Relaxed structures from a DFT study of interstitial H near the interface of amorphous SiO2 on amorphous InGaZnO4

They can include metastable forms and reference structures, such as a clean host or a free molecule. Learned potentials proposed many of the starting structures, and made any amorphous part.

A periodic cell (Ga20HIn20O150Si35Zn20, charge -1), relaxed in r2SCAN:
246
Lattice="11 0 0 0 11 0 0 0 26.3236" pbc="T T T"
O 4.516 10.397 0.033
O 6.748 4.543 0.116
Si 8.986 9.966 0.133
O 6.52 1.87 0.408
O 0.925 7.589 0.443
O 4.455 3.803 0.463
Ga 6.099 0.081 0.606
O 9.402 0.405 0.633
Zn 8.64 2.086 0.614
Zn 0.29 5.693 0.649
O 2.044 2.477 0.688
In 5.183 6.057 0.664
O 3.475 7.356 0.777
O 1.872 10.419 0.782
O 9.414 5.822 1.211
O 9.545 8.896 1.261
O 6.452 7.47 1.666
Zn 3.027 3.851 1.896
Ga 0.337 8.669 1.912
H 2.837 7.921 1.994
In 1.903 0.958 2.169
O 9.03 3.141 2.199
O 1.043 4.711 2.216
In 8.437 7.265 2.229
O 6.156 10.734 2.436
O 4.384 5.345 2.621
Zn 5.603 8.869 2.64
Ga 10.679 3.552 2.851
O 2.359 8.023 2.891
O 6.017 2.767 3.205
O 10.631 7.37 3.176
O 0.633 10.07 3.184
O 3.468 10.773 3.163
O 0.445 1.946 3.294
O 3.158 2.466 3.373
Zn 7.864 2.421 3.509
Ga 5.642 4.497 3.692
Zn 3.737 6.796 3.772
In 4.978 1.057 3.874
Zn 0.771 5.909 3.893
O 8.055 8.528 3.92
Ga 2.309 9.617 3.93
Zn 7.479 10.342 3.925
O 7.129 5.612 3.959
O 8.617 0.816 4.339
O 5.094 8.072 4.339
O 10.395 4.454 4.521
In 10.717 0.577 4.695
In 9.91 8.214 4.943
O 2.397 6.074 4.95
Ga 2.615 2.211 5.129
Zn 6.814 7.305 5.079
O 6.09 10.82 5.231
O 1.784 0.599 5.372
O 4.837 4.605 5.399
In 8.479 4.885 5.42
O 7.348 3.12 5.603
O 2.637 8.987 5.61
O 4.33 1.893 5.85
Zn 4.989 9.283 5.928
O 10.641 9.848 5.885
O 8.633 6.886 6.014
O 0.216 6.99 6.128
O 1.935 3.535 6.281
Zn 10.946 3.625 6.337
Ga 3.225 4.961 6.274
In 8.01 1.249 6.421
O 10.18 1.839 6.357
Ga 1.938 7.501 6.477
Ga 5.679 3.469 6.664
O 6.223 7.911 6.979
In 1.978 10.473 7.159
O 9.52 4.712 7.34
O 3.085 6.386 7.424
Ga 10.024 6.603 7.535
O 4.254 10.11 7.542
O 8.183 10.463 7.469
Ga 4.537 0.929 7.555
O 6.167 1.787 7.609
O 6.63 4.87 7.652
Zn 10.056 9.832 7.745
O 4.061 3.885 7.868
Ga 7.541 8.793 7.909
O 2.796 1.233 8.149
O 1.637 8.611 8.144
Zn 10.423 1.657 8.374
Ga 2.45 3 8.402
Zn 5.686 6.549 8.364
O 9.245 8.112 8.354
O 8.529 2.182 8.475
O 0.382 10.991 8.5
Ga 8.001 3.995 8.598
O 0.622 3.232 8.754
O 0.397 6.15 8.793
Ga 6.824 1.432 9.415
In 2.326 6.95 9.373
O 4.391 7.605 9.49
Ga 10.817 4.651 9.646
O 6.859 9.075 9.611
O 5.056 0.681 9.693
In 4.771 9.594 9.691
Zn 4.875 4.08 9.799
O 6.656 3.271 9.921
O 8.979 4.863 9.939
Zn 0.994 9.641 9.963
O 3.172 3.016 10.215
O 6.319 6.079 10.417
O 3.52 5.537 10.562
O 2.884 10.101 10.749
O 10.355 10.296 10.849
O 7.706 0.676 10.856
In 8.402 9.602 10.882
In 3.203 1.111 10.952
O 1.43 7.99 11.068
Ga 7.964 5.826 11.209
O 0.579 4.95 11.313
Ga 4.812 6.715 11.3
O 9.816 2.494 11.402
Zn 2.409 4.244 11.51
O 9.004 7.277 11.652
Ga 10.627 0.872 11.801
In 7.782 2.653 11.787
O 1.324 1.575 11.949
O 4.798 8.473 12.037
O 5.756 2.508 12.348
In 0.181 6.893 12.318
Zn 10.614 3.819 12.593
O 7.658 4.63 12.583
In 2.738 8.925 12.713
O 7.627 9.452 12.814
O 3.65 1.106 13.047
O 4.617 5.706 13.064
O 9.973 0.05 13.39
O 2.505 4.159 13.45
O 2.232 6.857 13.365
Si 5.157 1.526 13.526
Zn 8.557 7.874 13.539
Ga 5.806 9.182 13.498
O 5.983 0.123 13.611
O 10.292 5.486 13.629
Zn 7.958 0.208 13.659
O 10.451 8.377 13.672
O 1.408 10.146 13.767
In 6.003 4.208 13.889
Si 3.162 5.619 13.877
In 1.946 2.017 13.978
O 8.267 2.097 13.999
O 10.908 2.678 14.124
Si 10.866 9.874 14.132
O 6.684 7.748 14.399
O 4.141 9.216 14.495
O 5.154 2.513 14.781
Si 9.519 2.538 14.961
Si 9.815 5.449 15.173
O 8.699 6.636 15.382
O 9.155 4.02 15.529
O 6.399 5.291 15.532
O 3.462 5.676 15.468
Si 7.049 6.722 15.616
O 10.354 10.005 15.684
O 2.115 2.01 15.967
O 0.085 5.722 16.117
Si 4.131 9.723 16.05
O 9.787 1.537 16.197
O 5.413 10.691 16.223
O 2.801 10.52 16.464
O 7.916 10.82 16.502
Si 9.53 0.006 16.651
O 4.402 3.771 17.044
Si 3.634 5.169 17.003
O 6.733 7.397 17.047
Si 2.518 0.991 17.12
O 4.333 8.515 17.092
Si 6.519 0.257 17.239
O 6.335 1.856 17.448
O 2.139 5.038 17.632
Si 0.617 5.578 17.626
Si 5.343 7.53 17.878
O 3.82 1.442 17.994
Si 4.963 2.586 17.961
O 4.516 6.151 17.95
O 1.352 0.831 18.22
O 9.978 10.737 18.172
O 0.57 7.072 18.263
O 10.65 4.589 18.47
O 6.412 10.567 18.693
Si 10.984 0.687 19.029
O 10.199 2.085 19.152
O 5.801 8.101 19.33
O 5.266 3.2 19.438
Si 10.393 3.572 19.704
Si 1.106 7.456 19.729
O 2.597 8.095 19.657
Si 5.883 9.638 19.896
O 4.354 9.95 20.352
O 0.284 0.108 20.499
O 3.087 4.262 20.496
O 0.138 8.512 20.474
O 9.079 3.97 20.561
O 1.16 6.104 20.594
O 0.655 3.561 20.71
Si 4.654 3.969 20.71
Si 3.331 8.835 20.911
O 5.33 5.426 20.979
Si 1.692 4.699 21.154
O 6.8 9.879 21.188
Si 0.599 9.791 21.372
O 2.174 9.612 21.732
O 4.054 7.687 21.809
O 4.828 3.077 22.04
Si 8.775 4.048 22.145
Si 4.995 6.431 22.209
O 7.399 3.304 22.508
O 8.662 5.608 22.544
O 6.128 0.987 22.719
O 1.775 4.893 22.749
O 6.417 6.984 22.72
Si 6.78 10.507 22.711
O 8.818 8.208 22.789
O 10.828 9.873 22.769
Si 6.039 2.559 22.978
O 10.017 3.454 22.997
O 8.353 10.752 23.092
Si 7.971 6.902 23.186
O 4.239 5.58 23.393
Si 9.402 9.58 23.444
O 6.024 9.576 23.738
Si 2.796 5.072 23.983
O 5.714 2.946 24.514
Si 10.399 3.393 24.575
O 2.8 3.618 24.706
O 0.553 2.296 24.809
O 7.935 6.822 24.799
O 2.745 0.851 25.042
O 2.322 6.271 24.988
O 9.618 9.479 25.036
O 2.654 8.992 25.142
O 10.755 4.856 25.229
O 8.974 3.081 25.325
In 5.973 8.214 25.259
Si 2.077 2.31 25.391
In 8.603 5.158 25.804
Si 2.367 7.595 25.95
Si 2.952 10.445 25.892
Si 5.806 3.236 26.113
O 7.339 9.84 26.315

A periodic cell (Ga20HIn20O150Si35Zn20, charge -1), relaxed in r2SCAN:
246
Lattice="11 0 0 0 11 0 0 0 26.3236" pbc="T T T"
O 6.726 4.513 0.1
O 7.402 9.865 0.1
Si 9.06 9.977 0.181
O 4.462 10.507 0.28
O 6.582 1.843 0.458
O 4.447 3.674 0.467
O 0.963 7.566 0.479
Zn 8.679 2.054 0.647
O 1.884 2.541 0.632
Zn 0.327 5.689 0.625
Ga 6.145 0.065 0.703
O 9.544 0.413 0.651
In 5.219 6.021 0.68
O 1.813 10.45 0.79
O 3.529 7.264 0.95
O 9.459 5.738 1.256
O 9.629 8.886 1.272
O 6.584 7.405 1.609
Zn 3.005 3.849 1.848
Ga 0.431 8.684 1.983
In 1.554 1.041 2.074
In 8.532 7.265 2.248
O 9.049 3.066 2.264
O 1.038 4.776 2.261
H 3.582 10.206 2.286
O 4.335 5.33 2.589
O 6.136 10.742 2.554
Zn 5.874 8.78 2.704
Ga 10.622 3.703 2.913
O 1.96 8.269 3.043
O 0.462 10.368 3.119
O 3.354 10.709 3.085
O 3.107 2.344 3.195
O 6.006 2.871 3.184
Zn 3.443 7.01 3.275
O 10.454 7.429 3.256
O 0.486 2.164 3.513
Zn 7.819 2.475 3.581
In 4.906 1.161 3.692
Ga 5.601 4.595 3.704
Zn 0.703 6.045 3.927
O 7.141 5.638 3.973
O 7.87 8.6 3.975
Ga 2.02 9.791 4.108
O 4.971 7.988 4.209
Zn 7.263 10.38 4.378
O 8.478 0.853 4.467
O 10.3 4.588 4.56
In 10.613 0.644 4.694
O 2.389 6.212 4.857
Ga 2.502 2.239 4.964
In 9.748 8.285 5.015
Zn 6.66 7.255 5.061
O 1.866 0.517 5.257
O 5.581 10.823 5.311
O 4.873 4.754 5.423
In 8.406 4.957 5.529
O 4.337 2.101 5.621
O 7.302 3.156 5.657
O 2.64 9.029 5.685
O 10.777 9.854 5.811
Zn 4.708 9.023 5.896
O 1.935 3.598 6.091
Ga 3.183 5.045 6.122
O 0.141 7.045 6.141
O 8.54 6.97 6.132
Zn 10.969 3.728 6.321
O 10.252 1.904 6.36
Ga 1.877 7.516 6.44
In 8.11 1.399 6.572
Ga 5.61 3.513 6.668
Ga 4.682 0.736 6.909
O 6.126 7.861 6.936
O 8.202 10.317 6.966
In 2.01 10.493 7.226
O 9.533 4.762 7.373
O 2.97 6.361 7.39
O 6.125 1.667 7.633
Ga 10.008 6.662 7.593
O 4.272 10.045 7.573
O 6.656 4.872 7.663
Zn 10.071 9.872 7.657
O 2.992 1.244 7.831
O 4.081 3.921 7.847
Ga 7.513 8.786 7.757
O 1.603 8.623 8.185
Zn 10.498 1.731 8.405
Ga 2.565 2.915 8.361
Zn 5.719 6.536 8.393
O 9.23 8.213 8.382
O 0.369 0.031 8.477
O 8.596 2.219 8.483
Ga 7.985 3.979 8.637
O 0.725 3.275 8.669
O 0.351 6.195 8.85
In 2.328 6.923 9.361
O 6.848 9.224 9.429
Ga 6.558 1.391 9.503
O 4.39 7.574 9.49
Ga 10.845 4.632 9.625
In 4.712 9.589 9.658
Zn 4.832 4.059 9.782
O 6.604 3.246 9.906
O 8.998 4.79 9.974
Zn 0.973 9.575 9.973
O 5.003 0.587 10.07
O 3.164 2.921 10.191
O 6.375 6.131 10.419
O 3.552 5.482 10.552
O 7.733 0.698 10.754
In 8.39 9.621 10.756
O 2.807 10.064 10.774
O 10.364 10.275 10.84
In 3.214 1.059 11.097
O 1.443 7.914 11.08
Ga 8.001 5.804 11.221
O 0.601 4.888 11.302
Ga 4.83 6.685 11.3
O 9.86 2.435 11.403
Zn 2.423 4.18 11.486
O 9.057 7.237 11.635
Ga 10.668 0.822 11.831
In 7.819 2.619 11.755
O 1.349 1.556 12.03
O 4.795 8.44 12.037
In 0.193 6.838 12.328
O 5.799 2.47 12.381
Zn 10.642 3.768 12.594
O 7.683 4.586 12.566
In 2.74 8.87 12.714
O 7.617 9.444 12.684
O 4.65 5.677 13.057
O 3.683 1.096 13.171
O 2.546 4.119 13.435
O 2.253 6.81 13.377
O 9.998 10.995 13.407
Zn 8.572 7.904 13.471
Ga 5.822 9.171 13.47
Zn 7.997 0.167 13.61
Si 5.214 1.507 13.583
O 10.309 5.435 13.635
O 6.033 0.096 13.656
O 10.459 8.329 13.695
O 1.426 10.078 13.792
In 6.058 4.19 13.898
Si 3.197 5.58 13.873
O 8.306 2.059 13.976
In 1.975 2.035 14.054
O 10.932 2.658 14.15
Si 10.886 9.82 14.162
O 6.771 7.788 14.387
O 4.181 9.196 14.5
O 5.248 2.504 14.83
Si 9.532 2.508 14.966
Si 9.831 5.416 15.181
O 8.736 6.61 15.409
O 9.152 3.989 15.529
O 6.402 5.332 15.51
O 3.49 5.621 15.464
Si 7.095 6.742 15.61
O 10.371 9.971 15.711
O 2.12 2.027 16.046
O 0.111 5.67 16.121
Si 4.163 9.714 16.051
O 9.8 1.508 16.203
O 5.441 10.68 16.262
O 2.836 10.529 16.442
O 7.939 10.793 16.55
Si 9.551 10.981 16.675
Si 3.667 5.145 17.007
O 6.751 7.423 17.034
O 4.435 3.748 17.073
O 4.336 8.507 17.101
Si 2.552 0.971 17.156
Si 6.546 0.238 17.282
O 6.367 1.838 17.505
O 2.174 5.033 17.644
Si 0.648 5.563 17.631
O 4.554 6.136 17.939
Si 5.362 7.526 17.871
O 3.853 1.418 18.03
Si 4.99 2.568 18.001
O 10.009 10.727 18.197
O 1.408 0.75 18.268
O 0.593 7.066 18.253
O 10.686 4.591 18.498
O 6.444 10.55 18.739
Si 0.023 0.666 19.053
O 10.28 2.086 19.144
O 5.812 8.079 19.334
O 5.262 3.194 19.48
Si 10.424 3.567 19.722
Si 1.113 7.461 19.723
O 2.609 8.089 19.66
Si 5.899 9.606 19.922
O 4.369 9.933 20.366
O 0.285 0.115 20.542
O 9.069 3.914 20.539
O 3.089 4.292 20.544
O 0.147 8.525 20.459
O 1.153 6.123 20.608
Si 4.652 3.97 20.749
O 0.654 3.589 20.771
Si 3.34 8.822 20.917
O 5.357 5.415 21.019
Si 1.692 4.735 21.199
O 6.796 9.804 21.237
Si 0.61 9.783 21.388
O 2.185 9.599 21.741
O 4.057 7.674 21.821
O 4.805 3.072 22.08
Si 8.748 4.054 22.115
Si 5.009 6.432 22.234
O 8.639 5.631 22.436
O 7.372 3.331 22.514
O 6.153 0.978 22.653
Si 6.805 10.502 22.728
O 1.785 4.971 22.791
O 6.415 7.018 22.762
O 8.823 8.207 22.819
O 10.852 9.842 22.793
Si 6.037 2.537 22.98
O 9.975 3.482 22.996
O 8.383 10.756 23.08
Si 7.987 6.887 23.176
O 4.267 5.582 23.427
Si 9.417 9.579 23.462
O 6.066 9.642 23.837
Si 2.822 5.089 24.024
O 5.741 2.848 24.537
Si 10.401 3.383 24.556
O 0.565 2.275 24.69
O 2.817 3.603 24.685
O 7.969 6.749 24.787
O 2.759 0.847 25.077
O 2.415 6.247 25.1
O 9.616 9.488 25.054
O 10.775 4.833 25.223
Si 2.056 2.311 25.347
In 6.03 8.168 25.255
O 2.783 8.958 25.292
O 9.004 3.05 25.353
In 8.618 5.115 25.849
Si 2.96 10.463 25.965
Si 5.816 3.17 26.13
Si 2.453 7.559 26.106

A periodic cell (Ga20HIn20O150Si35Zn20, charge +1), relaxed in HSE06:
246
Lattice="11 0 0 0 11 0 0 0 26.3236" pbc="T T T"
O 7.571 9.948 0.098
Si 9.245 10.045 0.079
O 6.717 1.914 0.361
O 9.708 0.497 0.456
O 4.628 3.736 0.529
O 1.438 7.538 0.504
Zn 8.832 2.133 0.566
Zn 0.389 5.764 0.584
Ga 6.272 0.175 0.653
O 2.149 2.485 0.705
O 2.212 10.425 0.8
In 5.333 5.791 0.855
O 9.475 6.033 0.979
O 6.561 7.459 1.124
O 9.848 8.995 1.201
Zn 3.024 3.814 1.947
In 8.49 7.495 1.938
Ga 0.626 8.655 1.906
In 1.912 0.954 2.144
H 3.004 8.729 2.085
O 9.072 3.164 2.188
O 1.047 4.707 2.188
O 6.238 10.926 2.447
O 4.332 5.333 2.651
O 2.552 8.295 2.82
Ga 10.71 3.556 2.857
O 10.848 7.411 3.115
O 0.747 10.187 3.091
O 6.024 2.841 3.206
Zn 5.16 9.495 3.233
O 3.589 10.748 3.242
O 0.464 1.945 3.29
O 3.147 2.407 3.405
Zn 7.872 2.466 3.475
Zn 3.666 6.866 3.718
O 8.121 8.538 3.706
Ga 5.613 4.522 3.785
In 5.008 1.203 3.936
O 7.093 5.603 3.911
Zn 0.768 5.86 3.915
Zn 7.541 10.351 3.946
Ga 2.249 9.868 4.156
O 5.118 7.961 4.322
O 8.577 0.88 4.388
O 10.383 4.457 4.508
In 10.684 0.619 4.683
In 9.924 8.165 4.818
O 2.399 6.104 4.923
Zn 6.855 7.339 4.972
O 5.887 10.564 5.005
Ga 2.613 2.173 5.184
O 1.82 0.5 5.347
O 4.804 4.579 5.446
In 8.468 4.922 5.382
O 7.337 3.17 5.625
O 2.695 8.957 5.659
O 10.654 9.821 5.713
O 4.332 1.864 5.874
O 8.606 6.929 5.877
O 0.188 6.994 6.094
Zn 4.918 9.151 6.062
O 1.921 3.548 6.213
Ga 3.189 4.971 6.275
O 10.256 1.855 6.368
Zn 10.943 3.68 6.385
In 8.124 1.397 6.506
Ga 1.892 7.504 6.503
Ga 5.678 3.511 6.743
O 6.239 7.925 7
O 9.489 4.78 7.298
In 2.019 10.462 7.258
O 8.203 10.472 7.252
O 3.009 6.367 7.434
Ga 10.022 6.633 7.523
Ga 4.525 0.955 7.637
O 6.179 1.79 7.611
Zn 10.068 9.828 7.588
O 4.229 10.137 7.61
O 6.616 4.898 7.69
O 4.034 3.88 7.891
Ga 7.536 8.881 7.886
O 2.748 1.286 8.073
O 1.595 8.602 8.133
O 9.227 8.148 8.255
Zn 10.459 1.673 8.442
Zn 5.737 6.614 8.439
O 8.559 2.246 8.483
Ga 2.442 3.024 8.472
O 0.342 10.961 8.469
Ga 7.985 4.039 8.634
O 0.61 3.294 8.739
O 0.381 6.182 8.785
In 2.31 6.984 9.395
Ga 6.748 1.494 9.453
O 4.364 7.649 9.507
O 6.868 9.212 9.579
O 4.988 0.733 9.681
Ga 10.804 4.706 9.67
Zn 4.841 4.097 9.842
In 4.754 9.626 9.768
O 6.635 3.314 9.931
O 8.97 4.919 9.935
Zn 0.92 9.664 10.031
O 3.136 3.011 10.255
O 6.315 6.16 10.44
O 3.515 5.556 10.558
O 7.657 0.735 10.836
O 2.852 10.141 10.764
In 8.351 9.707 10.943
O 10.302 10.385 10.867
In 3.159 1.132 11.059
O 1.396 8.004 11.083
Ga 7.952 5.852 11.235
O 0.552 4.984 11.331
Ga 4.789 6.74 11.331
O 9.783 2.515 11.442
Zn 2.384 4.291 11.527
O 8.985 7.297 11.681
Ga 10.597 0.911 11.898
In 7.759 2.643 11.851
O 1.294 1.609 12.015
O 4.765 8.509 12.052
O 5.726 2.494 12.342
In 0.144 6.922 12.359
Zn 10.58 3.852 12.624
O 7.607 4.633 12.571
In 2.707 8.923 12.755
O 7.584 9.497 12.847
O 3.621 1.148 13.108
O 4.581 5.726 13.07
O 9.933 0.046 13.444
O 2.208 6.869 13.378
O 2.478 4.183 13.457
Ga 5.762 9.207 13.543
Si 5.14 1.553 13.554
O 10.246 5.511 13.65
Zn 8.52 7.905 13.558
O 5.942 0.143 13.676
O 10.416 8.391 13.709
O 1.373 10.138 13.759
Zn 7.917 0.191 13.856
In 5.981 4.246 13.901
Si 3.135 5.635 13.899
In 1.924 2.089 14.03
O 8.244 2.103 14.014
O 10.871 2.697 14.149
Si 10.847 9.879 14.17
O 6.658 7.775 14.413
O 4.086 9.227 14.515
O 5.157 2.566 14.78
Si 9.482 2.56 14.984
Si 9.768 5.466 15.195
O 8.662 6.657 15.407
O 9.1 4.038 15.534
O 6.369 5.322 15.53
O 3.432 5.653 15.483
Si 7.015 6.748 15.633
O 10.369 10.026 15.727
O 2.099 2.011 15.996
O 0.041 5.704 16.136
Si 4.06 9.698 16.086
O 9.738 1.554 16.215
O 5.384 10.602 16.278
O 7.896 10.8 16.442
O 2.75 10.519 16.513
Si 9.506 0.02 16.661
Si 3.594 5.128 17.015
O 4.378 3.741 17.062
O 6.667 7.414 17.055
O 4.234 8.459 17.088
Si 6.51 0.198 17.244
Si 2.464 0.996 17.16
O 6.301 1.792 17.404
O 2.094 4.979 17.623
Si 0.579 5.537 17.637
Si 4.95 2.534 17.941
Si 5.27 7.505 17.875
O 3.782 1.419 18.018
O 4.466 6.117 17.958
O 1.261 0.909 18.233
O 9.901 10.782 18.194
O 0.562 7.025 18.277
O 10.588 4.574 18.488
O 6.477 10.531 18.715
Si 10.906 0.723 19.059
O 10.078 2.095 19.276
O 5.734 8.086 19.321
O 5.338 3.109 19.409
O 2.593 8.145 19.595
Si 1.157 7.408 19.714
Si 10.323 3.605 19.753
Si 5.875 9.61 19.892
O 4.355 9.977 20.333
O 3.088 3.976 20.441
O 0.238 0.05 20.479
O 1.365 6.049 20.548
O 0.165 8.412 20.5
O 0.619 3.552 20.699
Si 4.67 3.841 20.663
O 9.088 4.135 20.683
O 5.199 5.359 20.876
Si 3.324 8.856 20.859
Si 1.759 4.592 21.085
O 6.747 9.782 21.231
Si 0.597 9.739 21.332
O 4.026 7.681 21.743
O 2.173 9.62 21.698
O 4.946 2.988 22.005
Si 4.975 6.418 22.069
Si 8.795 3.969 22.263
O 6.454 6.945 22.399
O 7.524 3.019 22.506
O 1.898 4.75 22.681
O 10.817 9.8 22.725
Si 6.746 10.345 22.765
O 6.075 0.814 22.87
O 8.886 8.015 22.852
Si 6.096 2.412 22.966
O 10.126 3.429 22.999
O 8.497 5.397 23.037
O 8.318 10.573 23.129
Si 7.815 6.878 23.214
O 4.333 5.605 23.351
Si 9.428 9.447 23.415
O 6.06 9.328 23.789
Si 2.882 5.087 23.893
O 5.757 2.889 24.481
Si 10.535 3.45 24.565
O 2.303 6.354 24.743
O 0.702 2.368 24.826
O 2.926 3.721 24.783
O 7.522 6.926 24.82
O 2.797 9.097 25.041
O 9.705 9.383 25.003
O 2.955 0.938 25.072
O 10.855 4.941 25.164
O 9.11 3.18 25.326
Si 2.22 2.378 25.403
In 8.665 5.278 25.598
In 6.12 8.462 25.606
Si 2.663 7.606 25.702
Si 3.175 10.495 25.829
Si 5.936 3.216 26.046
O 4.198 7.311 26.243
O 4.785 10.339 26.241
O 6.837 4.57 26.279

A periodic cell (Ga20HIn20O150Si35Zn20, charge +1), relaxed in HSE06:
246
Lattice="11 0 0 0 11 0 0 0 26.3236" pbc="T T T"
O 7.57 9.942 0.087
Si 9.251 10.069 0.061
O 9.673 0.527 0.442
O 6.686 1.905 0.411
O 4.627 3.768 0.527
Zn 0.432 5.747 0.541
O 1.494 7.511 0.51
Zn 8.822 2.164 0.609
Ga 6.267 0.16 0.705
O 2.173 2.483 0.69
O 2.146 10.398 0.785
In 5.372 5.79 0.886
O 9.505 6.017 0.895
O 9.922 9.03 1.153
O 6.574 7.553 1.256
In 8.696 7.492 1.938
Ga 0.733 8.719 1.874
Zn 2.997 3.848 1.961
In 1.952 0.98 2.159
O 9.049 3.213 2.208
O 1.042 4.723 2.169
H 3.136 8.867 2.192
O 6.243 10.707 2.467
O 4.361 5.368 2.663
Zn 5.96 8.777 2.695
O 2.606 8.342 2.807
Ga 10.714 3.559 2.852
O 10.83 7.433 3.057
O 0.754 10.177 3.126
O 0.441 1.935 3.241
O 5.991 2.738 3.213
O 3.509 10.874 3.192
O 3.127 2.52 3.42
Zn 7.86 2.477 3.501
O 8.077 8.541 3.629
Ga 5.582 4.431 3.784
Zn 3.716 6.931 3.752
In 5.033 1.036 3.95
O 7.054 5.541 3.933
Zn 0.779 5.881 3.906
Zn 7.559 10.369 4.037
Ga 2.302 9.902 4.147
O 5.21 8.032 4.28
O 8.62 0.896 4.359
O 10.415 4.467 4.498
In 10.709 0.631 4.682
In 9.928 8.179 4.794
O 2.424 6.126 4.897
Zn 6.815 7.223 5.087
Ga 2.64 2.195 5.169
O 6.09 10.739 5.231
O 1.816 0.528 5.369
O 4.798 4.576 5.447
In 8.493 4.888 5.358
O 7.34 3.157 5.607
O 2.737 8.978 5.642
O 10.589 9.835 5.71
O 8.629 6.913 5.812
O 4.335 1.846 5.862
Zn 5.003 9.25 5.972
O 0.212 7.012 6.055
O 1.931 3.551 6.236
Ga 3.186 4.98 6.271
O 10.232 1.858 6.362
Zn 10.953 3.663 6.398
In 8.075 1.352 6.479
Ga 1.918 7.531 6.482
Ga 5.68 3.519 6.743
O 6.253 7.931 6.987
O 9.5 4.785 7.275
In 2.05 10.476 7.261
O 3.023 6.385 7.415
O 8.229 10.498 7.368
Ga 10.055 6.623 7.493
Ga 4.545 0.957 7.613
O 6.176 1.825 7.619
Zn 10.091 9.819 7.606
O 4.259 10.139 7.583
O 6.628 4.914 7.671
O 4.041 3.893 7.891
Ga 7.55 8.877 7.896
O 2.777 1.283 8.105
O 1.598 8.609 8.106
O 9.24 8.123 8.217
Zn 10.439 1.663 8.42
Zn 5.736 6.621 8.439
O 8.547 2.25 8.47
Ga 2.444 3.028 8.455
O 0.365 10.968 8.467
Ga 7.985 4.043 8.623
O 0.607 3.285 8.73
O 0.403 6.168 8.758
Ga 6.77 1.504 9.444
In 2.313 6.994 9.379
O 4.365 7.658 9.498
O 6.874 9.17 9.591
O 5.014 0.728 9.681
Ga 10.809 4.704 9.657
In 4.766 9.633 9.748
Zn 4.842 4.101 9.837
O 6.641 3.327 9.929
O 8.974 4.932 9.915
Zn 0.93 9.685 10.032
O 3.136 3.024 10.247
O 6.311 6.159 10.433
O 3.512 5.57 10.551
O 2.858 10.145 10.749
O 7.665 0.744 10.839
In 8.351 9.717 10.939
O 10.3 10.394 10.856
In 3.166 1.139 11.031
O 1.393 8.013 11.067
Ga 7.954 5.86 11.22
O 0.55 4.996 11.318
Ga 4.787 6.747 11.324
O 9.785 2.53 11.434
Zn 2.382 4.301 11.514
O 8.987 7.303 11.672
In 7.761 2.659 11.842
Ga 10.595 0.923 11.883
O 1.296 1.609 11.997
O 4.763 8.513 12.048
O 5.73 2.512 12.34
In 0.143 6.934 12.346
Zn 10.583 3.865 12.616
O 7.612 4.648 12.565
In 2.707 8.932 12.741
O 7.583 9.502 12.842
O 3.622 1.156 13.085
O 4.578 5.731 13.064
O 9.934 0.057 13.432
O 2.471 4.191 13.445
O 2.205 6.878 13.368
Si 5.138 1.562 13.543
Zn 8.519 7.91 13.549
Ga 5.759 9.215 13.535
O 10.25 5.523 13.644
O 5.94 0.152 13.665
O 10.414 8.4 13.701
Zn 7.915 0.203 13.832
O 1.374 10.145 13.751
In 5.979 4.252 13.889
Si 3.129 5.641 13.889
In 1.924 2.091 14.007
O 8.243 2.111 14.005
O 10.871 2.705 14.139
Si 10.845 9.889 14.16
O 6.654 7.783 14.407
O 4.082 9.238 14.508
O 5.148 2.572 14.773
Si 9.482 2.569 14.972
Si 9.765 5.474 15.185
O 8.659 6.664 15.4
O 9.098 4.046 15.522
O 6.365 5.327 15.521
O 3.423 5.655 15.475
Si 7.011 6.753 15.623
O 10.369 10.039 15.719
O 2.107 2.021 15.975
O 0.036 5.705 16.133
Si 4.054 9.711 16.076
O 9.735 1.567 16.207
O 5.376 10.62 16.264
O 7.893 10.81 16.433
O 2.742 10.528 16.511
Si 9.503 0.033 16.651
Si 3.588 5.133 17.005
O 6.663 7.416 17.048
Si 2.459 1.01 17.145
O 4.384 3.752 17.065
O 4.234 8.475 17.081
Si 6.506 0.209 17.229
O 6.299 1.801 17.401
O 2.09 4.972 17.618
Si 0.578 5.537 17.63
Si 4.946 2.538 17.938
O 4.453 6.13 17.949
Si 5.265 7.513 17.863
O 3.774 1.428 18.011
O 1.248 0.944 18.215
O 9.895 10.803 18.187
O 0.573 7.028 18.265
O 10.585 4.587 18.495
O 6.468 10.536 18.698
Si 10.9 0.744 19.05
O 10.067 2.111 19.294
O 5.728 8.09 19.313
O 5.331 3.097 19.416
O 2.602 8.146 19.589
Si 1.163 7.413 19.701
Si 10.319 3.624 19.762
Si 5.871 9.616 19.874
O 4.356 9.982 20.334
O 3.086 3.98 20.448
O 0.25 0.061 20.462
O 1.367 6.059 20.547
O 0.168 8.421 20.477
O 0.616 3.566 20.708
Si 4.669 3.843 20.663
O 9.093 4.174 20.703
O 5.202 5.363 20.857
Si 3.328 8.857 20.855
Si 1.759 4.604 21.088
O 6.753 9.795 21.207
Si 0.601 9.746 21.311
O 4.03 7.682 21.742
O 2.173 9.618 21.691
O 4.944 3.011 22.021
Si 4.976 6.415 22.055
Si 8.799 3.982 22.278
O 6.459 6.933 22.394
O 7.52 3.044 22.507
O 1.9 4.769 22.684
O 10.812 9.797 22.7
Si 6.748 10.365 22.735
O 6.078 0.832 22.853
O 8.874 8.015 22.877
Si 6.098 2.428 22.973
O 10.124 3.417 23
O 8.496 5.4 23.105
O 8.32 10.588 23.097
Si 7.796 6.89 23.242
O 4.349 5.591 23.336
Si 9.425 9.462 23.397
O 6.059 9.344 23.755
Si 2.909 5.054 23.889
O 5.789 2.888 24.501
Si 10.55 3.415 24.563
O 2.954 3.667 24.741
O 0.716 2.331 24.811
O 2.361 6.301 24.789
O 7.476 6.94 24.85
O 2.835 9.061 25.046
O 9.706 9.418 24.981
O 2.963 0.901 25.079
O 10.884 4.907 25.143
O 9.122 3.155 25.327
Si 2.234 2.348 25.394
In 8.674 5.246 25.541
In 6.105 8.499 25.575
Si 2.716 7.576 25.716
Si 3.16 10.464 25.848
Si 5.935 3.216 26.07
O 4.277 7.309 26.233
O 6.86 4.566 26.313
O 4.777 10.318 26.273
